Relaxed structures: amorphous SiO2/HfO2 with an oxide layer of 75% Zr and 25% Li

Each slab has the added oxide between SiO2 below and HfO2 above. Learned potentials melted, quenched and relaxed it. DFT then relaxed only its middle, for up to 12 steps.

A slab (Hf24Li2O109Si24Zr6), relaxed in r2SCAN:
165
Lattice="10.5 0 0 0 10.5 0 0 0 29" pbc="T T F"
O 2.996 5.014 5.14
O 5.366 3.873 5.541
O 5.246 6.572 5.481
Si 4.455 5.193 5.843
O 0.257 4.085 6.105
O 7.318 8.254 6.076
Si 1.819 4.564 6.208
O 7.016 1.911 6.28
O 10.146 8.079 6.43
Si 5.887 7.631 6.566
O 3.101 0.407 6.661
O 2.465 3.141 6.729
Si 5.922 2.995 6.801
O 4.772 8.794 6.819
O 1.563 6.036 6.871
Si 8.675 8.676 6.913
O 8.685 10.321 6.962
O 2.119 8.527 7.247
Si 8.118 1.306 7.314
Si 0.922 7.451 7.31
Si 3.167 1.871 7.409
O 9.255 2.443 7.425
Si 3.418 9.474 7.394
O 4.248 5.209 7.501
O 4.739 2.2 7.557
Si 10.026 3.853 7.558
O 6.521 4.073 7.892
O 6.17 6.789 7.939
O 9.201 5.213 7.958
O 8.483 7.932 8.339
Si 5.619 5.339 8.411
O 7.323 1.287 8.729
O 0.644 3.569 8.712
O 0.328 7.123 8.804
O 2.486 1.594 8.865
Si 9.276 6.598 8.857
O 3.622 9.763 8.997
Si 1.427 2.543 9.774
O 5.305 5.437 9.944
Si 7.595 1.367 10.327
O 8.803 6.292 10.349
Li 8.058 8.626 10.277
O 4.044 7.821 10.621
Si 3.532 9.364 10.551
O 8.556 2.634 10.714
O 0.879 1.379 10.787
O 1.683 3.788 10.82
O 8.225 10.43 10.828
O 6.203 1.689 11.048
Si 4.703 6.43 11.101
O 2.032 9.515 11.113
O 4.429 10.423 11.395
O 3.939 2.686 11.732
O 9.256 8.351 11.716
O 3.612 5.458 11.774
Si 9.467 6.764 11.82
Si 1.329 0.246 11.934
Si 4.905 1.373 11.938
O 0.435 5.97 11.895
Si 0.931 4.432 12.113
O 5.939 6.702 12.052
Si 8.756 2.765 12.349
Si 8.878 10.094 12.406
O 10.191 3.504 12.623
Si 3.658 4.056 12.584
O 0 10.205 12.634
O 8.691 1.275 12.901
O 8.616 6.099 12.991
O 2.286 0.796 13.121
O 7.507 3.565 13.061
O 2.12 4.137 13.252
O 7.739 9.541 13.429
O 5.24 1.29 13.548
Zr 6.803 5.632 13.489
O 4.803 4.136 13.739
Li 1.004 2.307 14.239
O 4.314 8.976 14.329
O 6.496 7.2 14.694
Zr 6.393 2.764 14.755
Zr 6.321 9.279 14.821
Zr 3.472 0.61 14.907
O 2.581 2.334 15.338
O 3.518 6.061 15.279
O 6.904 4.725 15.422
O 7.607 1.364 15.457
O 10.18 2.278 15.63
Zr 3.286 7.929 15.765
Zr 3.268 4.182 15.856
O 2.268 9.866 15.867
O 5.196 0.074 16.041
Si 9.085 1.163 16.088
O 9.163 6.46 16.085
O 9.655 10.162 16.051
O 5.021 2.883 16.157
O 1.369 7.604 16.39
Hf 7.32 6.523 16.482
O 1.351 4.486 16.673
O 6.722 8.61 16.716
Hf 0.684 9.518 17.183
Hf 0.205 6.234 17.355
Hf 0.305 2.883 17.552
O 4.051 8.223 17.636
O 8.989 1.588 17.688
O 1.05 0.968 17.834
O 3.824 4.377 17.798
O 3.869 1.009 18.011
O 9.656 4.503 17.995
Hf 5.43 9.892 18.041
O 9.968 8.071 18.062
Hf 5.154 2.764 18.237
O 6.39 1.188 18.535
O 7.444 6.499 18.485
O 6.652 3.907 18.701
O 1.707 6.317 18.93
O 1.74 9.455 19.027
O 1.594 2.979 19.193
O 7.036 9.453 19.222
Hf 2.479 0.95 19.335
Hf 3.049 7.945 19.438
Hf 8.487 8.058 19.43
Hf 8.171 0.918 19.455
Hf 8.285 4.617 19.458
Hf 2.786 4.654 19.489
O 4.204 9.686 19.871
O 9.426 9.908 19.936
O 9.109 2.745 19.96
O 4.083 2.858 19.957
O 4.07 6.245 19.989
O 9.403 6.284 20.03
O 2.902 1.051 21.585
O 8.153 1.051 21.574
O 2.904 4.529 21.583
O 8.154 4.528 21.575
O 2.916 8.039 21.58
O 8.167 8.039 21.57
O 0.184 1.041 21.781
O 5.431 1.041 21.78
O 0.184 4.535 21.781
O 5.433 4.535 21.779
O 0.194 8.038 21.771
O 5.442 8.039 21.768
Hf 4.315 2.788 22.071
Hf 9.567 2.787 22.064
Hf 4.328 6.287 22.062
Hf 9.58 6.286 22.057
Hf 4.327 9.789 22.064
Hf 9.58 9.788 22.056
Hf 1.657 1.039 23.172
Hf 6.91 1.04 23.163
Hf 1.659 4.534 23.171
Hf 6.91 4.534 23.163
Hf 1.665 8.037 23.164
Hf 6.917 8.037 23.156
O 8.204 2.789 23.543
O 2.962 6.287 23.535
O 8.212 6.286 23.526
O 2.961 9.79 23.536
O 8.212 9.791 23.525
O 0.51 2.787 23.594
O 2.953 2.79 23.552
O 5.762 2.789 23.592
O 0.52 6.291 23.588
O 5.772 6.292 23.584
O 0.52 9.784 23.587
O 5.773 9.786 23.586

A slab (Hf24Li2O109Si24Zr6), relaxed in r2SCAN:
165
Lattice="10.5 0 0 0 10.5 0 0 0 29" pbc="T T F"
O 10.183 8.895 5.349
O 0.717 1.18 5.572
O 9.416 6.224 5.62
O 10.373 3.712 5.698
O 7.665 4.291 5.969
Si 0.645 10.102 6.044
O 4.187 0.811 6.067
O 5.076 3.48 6.112
Si 9.2 7.764 6.115
O 2.51 2.918 6.249
O 7.568 8.087 6.168
O 2.205 9.547 6.2
Si 9.216 4.729 6.274
Si 0.905 2.618 6.375
O 4.89 8.663 6.522
Si 3.995 2.358 6.641
Si 6.223 4.49 6.717
O 5.842 6.102 6.679
Si 3.746 9.859 6.74
Si 6.169 7.696 6.977
O 10.27 10.38 7.377
O 9.73 7.758 7.65
O 9.373 4.705 7.904
O 0.59 2.769 7.995
O 6.368 3.982 8.245
O 4.166 2.169 8.261
Si 9.988 9.17 8.391
O 3.679 10.112 8.36
O 6.127 0.39 8.542
O 6.428 7.874 8.601
Si 10.389 3.931 8.916
Si 4.596 0.791 9.023
O 0.977 9.071 9.011
O 8.571 9.499 9.068
O 1.126 4.716 9.582
Si 7.341 10.402 9.601
Si 6.335 4.362 9.773
O 7.237 5.676 9.846
O 9.538 3.276 10.132
O 1.919 7.116 10.1
Si 6.712 7.183 10.091
O 4.853 4.599 10.33
O 8.158 1.039 10.409
Si 1.334 8.552 10.474
O 4.335 1.024 10.6
O 6.923 3.2 10.702
Si 1.5 5.729 10.783
O 5.234 7.057 10.836
O 6.451 9.623 10.753
Si 8.368 2.54 10.948
O 7.931 7.675 11.059
O 2.514 9.411 11.193
Si 4.488 5.721 11.443
O 0.061 8.559 11.435
O 2.877 5.462 11.604
O 0.196 5.875 11.72
Si 4.48 1.454 12.139
Si 6.139 9.647 12.333
Zr 9.357 7.221 12.38
O 4.326 2.956 12.518
O 8.602 2.587 12.559
Si 3.197 9.489 12.614
O 5.889 0.769 12.664
O 4.706 8.94 12.655
O 8.085 5.631 12.884
O 3.352 0.585 13.047
O 4.99 5.538 12.979
O 7.176 9.152 13.443
Li 7.248 1.633 13.576
Zr 8.592 4.161 13.912
O 2.384 8.861 13.856
Zr 4.14 4.137 14.108
O 2.217 4.494 14.169
O 10.211 8.448 14.181
O 10.194 5.731 14.331
O 6.744 3.147 14.587
O 10.379 3.258 14.805
Si 1.055 9.113 14.779
Si 0.792 4.591 14.869
O 3.999 2.336 15.197
O 1.225 0.167 15.307
Zr 3.347 0.636 15.474
Zr 6.892 8.952 15.484
O 8.124 7.435 15.709
Li 10.306 1.524 15.828
O 4.897 9.924 15.917
Si 6.573 3.911 16.002
O 5.144 4.718 15.962
O 8.027 4.678 16.04
Zr 10.02 7.057 15.998
O 8.088 10.299 16.059
O 1.214 8.274 16.165
O 0.998 5.282 16.314
O 6.548 3.296 17.526
O 3.01 0.796 17.554
O 6.511 8.656 17.659
O 10.056 0.793 17.805
O 2.944 3.518 17.832
O 9.892 8.735 17.781
O 9.776 6.158 17.881
O 6.478 0.669 18.043
O 10.038 3.59 17.953
O 6.481 5.825 18.046
O 3.047 6.032 17.956
O 3.031 8.854 17.97
Hf 4.638 4.763 18.136
Hf 1.202 9.805 18.056
Hf 4.814 9.882 18.126
Hf 8.27 10.042 18.12
Hf 1.313 4.684 18.242
Hf 8.286 4.706 18.197
Hf 2.987 2.052 19.311
Hf 6.477 2.082 19.409
Hf 10.026 2.106 19.378
Hf 6.509 7.315 19.388
Hf 3.016 7.396 19.413
O 4.79 3.231 19.5
Hf 9.9 7.423 19.46
O 8.163 3.228 19.58
O 1.175 8.473 19.571
O 4.838 8.467 19.61
O 8.174 8.531 19.614
O 1.323 0.635 19.716
O 1.289 3.169 19.696
O 4.621 0.685 19.792
O 8.328 0.731 19.831
O 1.188 5.968 19.826
O 4.709 5.956 19.864
O 8.278 5.961 19.881
O 2.988 1.84 21.508
O 6.488 1.838 21.509
O 9.994 1.842 21.51
O 2.987 7.09 21.507
O 6.491 7.087 21.505
O 9.999 7.092 21.508
O 2.985 4.562 21.705
O 6.487 4.56 21.702
O 9.989 4.563 21.702
O 2.989 9.813 21.708
O 6.488 9.81 21.702
O 9.991 9.813 21.707
Hf 1.239 0.428 21.995
Hf 4.738 0.426 21.993
Hf 8.238 0.425 21.994
Hf 1.237 5.679 21.991
Hf 4.736 5.675 21.987
Hf 8.237 5.675 21.989
Hf 2.984 3.09 23.094
Hf 6.485 3.088 23.093
Hf 9.988 3.092 23.094
Hf 2.989 8.339 23.094
Hf 6.488 8.336 23.091
Hf 9.991 8.341 23.096
O 1.238 1.798 23.467
O 4.736 1.793 23.467
O 8.234 1.793 23.465
O 1.234 4.24 23.52
O 4.737 4.234 23.515
O 8.236 4.236 23.516
O 1.238 7.046 23.467
O 4.739 7.041 23.46
O 8.239 7.043 23.46
O 1.24 9.488 23.524
O 4.74 9.483 23.519
O 8.237 9.485 23.519

A slab (Hf24Li2O109Si24Zr6), relaxed in r2SCAN:
165
Lattice="10.5 0 0 0 10.5 0 0 0 29" pbc="T T F"
O 1.71 0.561 5.46
O 2.025 3.406 5.587
O 2.77 6.049 5.849
O 9.518 6.581 5.839
O 8.828 3.955 5.898
O 10.242 9.147 5.933
O 4.935 7.755 5.962
O 2.35 8.626 5.967
Si 1.447 2 6.18
O 10.325 1.927 6.303
Si 1.227 9.735 6.303
O 7.623 1.511 6.408
Si 3.375 7.465 6.418
O 7.717 8.217 6.514
Si 2.111 4.739 6.563
Si 9.323 7.994 6.622
Si 8.882 2.516 6.675
Si 9.522 5.212 6.682
Si 6.15 8.318 6.934
O 5.924 9.937 7.026
O 0.576 4.932 7.061
Si 6.875 0.625 7.574
O 2.175 1.933 7.638
O 3.033 4.495 7.859
O 1.116 10.161 7.892
O 8.635 5.38 8.049
O 3.365 7.484 8.043
O 9.944 7.774 8.128
O 8.842 2.826 8.273
O 5.944 7.46 8.314
O 8.086 10.448 8.419
O 5.98 1.523 8.566
Si 1.67 0.915 8.79
Si 8.258 4.146 9.025
Si 4.543 7.228 9.132
O 6.67 3.954 9.248
Si 3.325 4.358 9.422
O 4.249 3.084 9.636
O 2.836 0.231 9.701
Si 5.783 2.671 9.672
O 0.746 1.771 9.812
O 4.181 5.737 9.833
Si 9.753 7.87 9.758
Si 8.105 10.298 10.029
O 8.465 7.003 10.201
O 6.545 9.881 10.198
O 9.373 9.352 10.287
O 2.065 4.028 10.383
O 8.762 4.512 10.514
O 4.679 8.09 10.483
O 0.602 7.499 10.599
O 8.332 1.047 11.013
Si 1.37 2.682 11.041
O 6.063 2.244 11.191
Si 2.876 0.157 11.333
Si 8.152 5.824 11.278
Si 5.55 9.256 11.278
O 6.572 5.84 11.73
O 2.386 1.643 11.819
O 4.387 10.274 11.79
Si 1.512 7.886 11.908
O 1.852 9.5 11.883
O 0.234 3.252 12.003
O 2.818 6.975 11.969
Si 7.309 1.741 12.097
Zr 4.57 6.115 12.317
O 6.523 8.591 12.333
O 8.144 3.01 12.646
O 8.85 6.221 12.68
Si 9.663 2.877 13.178
O 4.022 4.531 13.178
O 6.851 0.85 13.336
O 0.74 7.573 13.325
Zr 7.323 7.282 13.635
O 10.08 1.432 13.793
Li 10.338 5.59 13.818
O 5.298 7.119 13.982
Li 0.398 10.205 14.206
O 9.829 3.906 14.415
O 7.987 8.71 14.774
Si 1.317 7.507 14.902
O 2.789 8.143 14.912
O 1.996 3.094 15.018
O 5.093 2.415 15.147
Hf 3.765 3.859 15.073
Zr 6.529 1.144 15.329
O 8.159 6.093 15.431
O 1.284 5.998 15.465
Zr 0.346 2.218 15.587
O 0.183 8.426 15.642
O 1.292 0.418 15.695
O 8.125 2.405 15.729
O 4.534 5.616 15.757
Zr 4.495 7.795 15.842
O 5.463 9.834 16.01
Zr 8.88 7.796 16.288
Hf 8.423 4.217 16.428
O 10.454 3.872 16.958
O 6.527 4.226 17.249
O 3.187 4.126 17.324
O 6.04 7.174 17.258
O 6.413 1.347 17.483
O 10.367 1.343 17.503
O 10.114 6.504 17.524
O 3.171 6.743 17.518
O 3.242 9.31 17.479
Hf 1.553 0.16 17.643
O 3.197 1.398 17.572
Hf 1.377 5.313 17.558
Hf 4.918 5.308 17.78
Hf 4.812 0.156 17.872
O 8.467 8.66 18.087
O 8.505 3.771 18.518
O 1.115 9.025 18.825
Hf 10.109 2.62 19.011
Hf 6.739 2.698 18.959
Hf 3.08 7.997 19.044
Hf 3.136 2.786 19.071
O 1.349 3.891 19.098
Hf 10.086 7.693 19.13
Hf 6.658 7.828 19.064
O 4.922 3.838 19.223
O 5.118 9.139 19.164
O 1.417 6.574 19.444
O 1.477 1.318 19.513
O 4.934 6.585 19.513
O 4.862 1.353 19.565
O 8.379 1.513 19.599
O 8.309 6.681 19.625
O 3.138 2.538 21.187
O 6.638 2.545 21.192
O 10.132 2.542 21.181
O 3.146 7.786 21.182
O 6.653 7.793 21.186
O 10.137 7.788 21.177
O 3.145 0.011 21.374
O 6.643 0.015 21.381
O 10.139 0.014 21.371
O 3.143 5.259 21.383
O 6.642 5.266 21.389
O 10.142 5.26 21.378
Hf 1.391 1.126 21.66
Hf 4.893 1.129 21.672
Hf 8.391 1.133 21.666
Hf 1.392 6.372 21.664
Hf 4.893 6.377 21.671
Hf 8.395 6.381 21.668
Hf 3.139 3.788 22.774
Hf 6.64 3.795 22.779
Hf 10.138 3.789 22.77
Hf 3.144 9.04 22.765
Hf 6.648 9.043 22.771
Hf 10.143 9.042 22.761
O 1.383 2.492 23.135
O 4.886 2.495 23.148
O 8.391 2.5 23.144
O 1.392 7.745 23.13
O 4.898 7.746 23.141
O 8.403 7.749 23.143
O 1.39 4.936 23.198
O 4.887 4.939 23.203
O 8.392 4.943 23.199
O 1.394 10.187 23.185
O 4.893 10.187 23.195
O 8.396 10.193 23.192

A slab (Hf24Li2O109Si24Zr6), relaxed in r2SCAN:
165
Lattice="10.5 0 0 0 10.5 0 0 0 29" pbc="T T F"
O 8.546 9.016 5.236
O 9.991 1.163 5.433
O 8.214 6.169 5.465
O 1.482 3.083 5.861
O 9.409 3.753 5.878
Si 7.879 7.685 5.999
Si 9.007 10.452 5.987
O 6.736 4.058 6.061
O 2.165 5.665 6.145
O 7.59 0.715 6.204
Si 10.462 2.546 6.222
O 6.249 7.796 6.154
Si 8.198 4.75 6.308
O 3.49 7.952 6.448
O 4.088 3.887 6.482
Si 2.477 4.132 6.629
O 5.176 10.099 6.67
Si 4.969 8.501 6.892
Si 2.273 7.023 7.043
Si 5.566 3.624 7.11
O 0.841 7.789 7.092
Si 6.334 0.602 7.222
O 9.816 9.944 7.312
O 5.664 2.043 7.423
O 8.616 7.689 7.437
O 10.492 2.224 7.804
Si 10.016 8.405 7.813
O 8.33 4.993 7.925
O 2.137 4.033 8.214
O 5.89 4.426 8.509
O 4.992 8.235 8.481
O 6.987 0.029 8.587
O 2.608 6.528 8.568
Si 7.31 4.896 9.189
Si 0.112 1.715 9.31
Si 2.587 5.13 9.333
O 10.303 8.43 9.413
O 1.387 0.757 9.522
O 3.659 10.139 9.621
O 9.204 1.067 9.707
Si 7.793 0.315 9.944
Si 4.307 8.682 9.916
O 7.628 3.568 10.077
O 3.923 4.767 10.177
O 7.327 6.187 10.184
O 0.425 2.949 10.293
Si 2.765 0.74 10.393
O 3.52 2.192 10.375
O 9.571 5.161 10.611
O 1.568 5.3 10.629
O 8.198 9.423 10.632
O 3.266 7.68 10.667
O 6.828 1.188 10.88
Si 9.682 8.815 10.871
O 5.451 8.909 11.049
Si 0.319 4.306 11.089
Si 4.068 3.468 11.199
Si 7.053 2.724 11.335
Si 8.495 6.126 11.343
O 5.584 3.321 11.703
O 9.379 7.436 11.683
O 2.514 0.394 11.944
O 10.474 9.719 11.935
Zr 2.889 6.464 12.245
O 3.148 3.945 12.444
O 8.099 2.718 12.537
Si 5.554 8.275 12.523
O 0.383 4.051 12.675
O 8.067 5.379 12.712
O 4.738 6.865 12.745
O 7.06 7.838 12.806
O 1.956 8.041 13.187
Li 8.557 8.862 13.428
Zr 1.371 10.15 13.383
O 5.039 9.293 13.694
Zr 9.174 3.698 13.905
O 2.476 5.75 14.245
Zr 2.171 3.545 14.262
Zr 7.137 6.353 14.309
O 1.49 1.538 14.477
O 10.363 9.887 14.886
O 5.682 5.255 15.035
O 2.786 9.591 15.031
O 8.068 7.906 15.11
O 8.761 2.262 15.23
O 0.415 3.992 15.216
O 8.571 5.152 15.172
Hf 2.176 7.471 15.19
Si 4.403 9.245 15.194
O 3.725 3.466 15.436
O 0.24 7.064 15.48
O 4.269 7.695 15.78
Si 5.011 4.225 16.094
O 5.275 10.115 16.206
Hf 9.509 8.581 16.289
Zr 0.803 0.804 16.48
Hf 10.266 5.381 16.548
O 6.158 3.19 16.561
Hf 7.987 2.644 16.956
O 2.248 7.635 17.318
O 0.61 9.489 17.321
O 4.513 5.101 17.385
O 1.425 4.915 17.496
O 2.342 1.206 17.57
O 8.839 4.366 17.638
O 7.98 8.963 17.622
O 9.843 1.493 17.745
O 9.786 7.2 17.842
Hf 3.997 6.887 17.935
O 7.4 1.054 18.022
Hf 6.145 9.956 17.973
O 5.364 8.132 18.602
Hf 1.145 8.153 19.004
O 4.889 0.456 19.077
Hf 3.09 0.986 19.387
Hf 1.693 4.607 19.401
Hf 8.571 8.078 19.405
Hf 8.867 0.929 19.473
O 0.137 3.446 19.607
O 2.789 6.535 19.59
O 10.083 9.375 19.631
Hf 9.094 4.638 19.651
O 0.226 6.123 19.831
O 8.06 2.779 19.934
O 2.293 9.674 19.89
O 2.643 2.861 19.994
O 7.804 6.297 19.995
O 7.528 9.818 19.992
Li 5.054 8.363 20.407
O 3.728 1.048 21.653
O 8.98 1.05 21.661
O 3.727 4.552 21.654
O 8.977 4.553 21.661
O 8.98 8.049 21.66
O 3.729 8.05 21.653
O 1.199 4.554 21.85
O 1.2 1.055 21.852
O 6.452 1.057 21.852
O 6.452 4.556 21.853
O 1.201 8.054 21.852
O 6.453 8.056 21.854
Hf 2.314 2.806 22.137
Hf 7.566 2.806 22.144
Hf 2.315 6.304 22.138
Hf 7.567 6.305 22.146
Hf 2.317 9.804 22.138
Hf 7.568 9.806 22.145
Hf 4.979 1.054 23.238
Hf 10.232 1.054 23.245
Hf 4.98 4.554 23.239
Hf 10.232 4.554 23.244
Hf 4.98 8.054 23.239
Hf 10.232 8.054 23.244
O 3.685 2.803 23.608
O 8.936 2.806 23.617
O 3.687 6.306 23.609
O 8.937 6.306 23.62
O 3.686 9.802 23.611
O 8.938 9.802 23.619
O 0.878 2.805 23.666
O 6.126 2.805 23.666
O 0.88 6.303 23.664
O 6.127 6.304 23.667
O 0.878 9.806 23.664
O 6.126 9.807 23.666

A slab (Hf24Li2O109Si24Zr6), relaxed in r2SCAN:
165
Lattice="10.5 0 0 0 10.5 0 0 0 29" pbc="T T F"
O 1.194 2.421 5.385
O 9.444 0.815 5.744
O 3.773 2.955 5.81
O 1.853 4.984 5.767
O 1.628 7.661 5.862
O 5.391 8.342 6.019
O 7.312 9.922 6.043
Si 2.246 3.444 6.102
O 3.962 6.274 6.089
O 5.031 0.62 6.159
Si 0.433 1.247 6.206
O 1.341 10.381 6.163
O 9.752 8.802 6.333
Si 2.404 6.354 6.457
O 6.418 5.698 6.59
Si 0.856 8.887 6.601
Si 5.823 9.786 6.632
Si 8.786 10.09 6.596
Si 4.861 2.137 6.717
O 6.269 3.005 6.729
Si 5.295 6.881 6.732
Si 6.443 4.4 7.582
O 0.125 1.775 7.71
O 2.088 3.343 7.701
O 2.34 6.485 8.086
O 1.108 8.76 8.198
O 8.699 10.322 8.211
O 4.353 1.982 8.268
O 5.27 7.155 8.334
O 5.719 9.681 8.261
O 5.158 4.375 8.577
O 7.704 4.504 8.613
Si 0.986 2.712 8.69
Si 1.553 7.498 9.1
Si 5.941 8.342 9.19
O 0.121 3.906 9.337
Si 4.791 2.983 9.42
O 7.569 8.236 9.38
Si 8.456 9.593 9.621
O 0.334 6.634 9.671
O 1.483 1.781 9.894
O 6.082 2.253 10.026
Si 7.876 4.362 10.258
Si 0.115 5.179 10.316
O 2.47 8.105 10.291
O 7.613 0.161 10.504
O 9.775 9.288 10.502
O 3.7 2.879 10.604
O 5.378 8.696 10.64
O 8.35 2.853 10.712
O 9.079 5.275 10.841
O 3.177 0.14 10.941
Si 7.258 1.666 10.925
Si 2.649 1.677 11.011
O 6.497 4.782 11.066
O 1.321 4.794 11.317
Si 2.635 9.192 11.502
O 3.912 5.485 11.669
Si 10.14 9.696 12.049
Si 5.468 5.462 12.137
Si 5.343 8.46 12.244
O 1.214 9.454 12.233
Si 2.415 5.436 12.344
O 9.705 0.729 12.424
O 5.951 6.966 12.416
O 6.888 1.516 12.496
O 2.083 1.99 12.477
O 3.77 8.686 12.562
Li 0.194 2.3 12.679
O 1.781 6.787 12.905
O 9.102 8.978 13.104
O 6.193 9.353 13.32
O 5.589 4.666 13.557
Zr 8.105 0.186 13.707
O 2.421 4.539 13.708
O 4.599 2.053 13.999
Zr 6.335 2.808 14.145
O 8.432 2.475 14.21
Li 8.616 7.436 14.171
Zr 2.686 2.479 14.395
O 9.841 6.213 14.618
O 0.531 2.66 14.659
Zr 1.155 6.131 14.769
O 4.818 7.215 15.103
O 6.757 0.485 15.302
Si 9.636 2.241 15.299
Zr 5.707 8.962 15.416
O 9.336 0.607 15.51
O 2.688 0.906 15.602
O 7.374 7.992 15.587
Zr 5.002 5.366 15.703
O 2.02 7.617 15.683
O 6.56 3.962 15.813
O 3.481 3.862 15.915
O 9.299 2.859 16.774
Hf 7.922 0.459 17.136
O 3.87 9.247 17.162
O 1.168 5.664 17.285
O 6.305 5.909 17.339
Hf 2.471 0.45 17.447
O 3.754 5.941 17.378
O 8.875 5.856 17.407
O 8.973 9.223 17.407
O 6.435 9.435 17.394
O 1.555 2.377 17.544
O 1.233 9.381 17.508
O 6.876 2.193 17.633
Hf 7.767 4.146 17.59
Hf 2.486 7.671 17.559
Hf 2.519 4.181 17.7
Hf 7.834 7.579 17.656
O 4.091 0.834 18.641
O 9.303 0.791 18.695
Hf 0.031 2.373 18.926
O 4.142 3.92 18.868
Hf 10.356 5.834 18.908
Hf 5.116 9.417 18.926
Hf 10.345 9.382 18.936
Hf 5.459 2.285 19.022
Hf 5.103 5.944 18.991
O 9.289 3.996 19.066
O 9.269 7.576 19.196
O 4.018 7.673 19.179
O 6.601 4.178 19.349
O 1.275 7.516 19.309
O 6.542 7.595 19.328
O 1.268 0.593 19.417
O 1.323 4.166 19.433
O 6.486 0.495 19.488
O 0.141 2.347 21.056
O 5.391 2.345 21.058
O 0.14 5.848 21.055
O 5.39 5.848 21.056
O 0.14 9.349 21.054
O 5.389 9.346 21.055
O 2.669 2.339 21.252
O 7.918 2.341 21.253
O 2.668 5.838 21.252
O 7.919 5.839 21.254
O 2.668 9.339 21.252
O 7.918 9.339 21.251
Hf 1.555 0.59 21.541
Hf 6.805 0.589 21.54
Hf 1.556 4.089 21.54
Hf 6.806 4.091 21.541
Hf 1.556 7.59 21.538
Hf 6.806 7.59 21.54
Hf 4.141 2.339 22.642
Hf 9.392 2.34 22.642
Hf 4.141 5.839 22.641
Hf 9.392 5.84 22.64
Hf 4.141 9.338 22.64
Hf 9.391 9.339 22.641
O 0.187 0.594 23.014
O 5.437 0.591 23.012
O 0.187 4.095 23.01
O 5.436 4.094 23.013
O 0.187 7.595 23.011
O 5.436 7.594 23.013
O 2.996 0.589 23.066
O 8.246 0.59 23.065
O 2.995 4.088 23.067
O 8.246 4.089 23.069
O 2.996 7.588 23.064
O 8.247 7.589 23.066
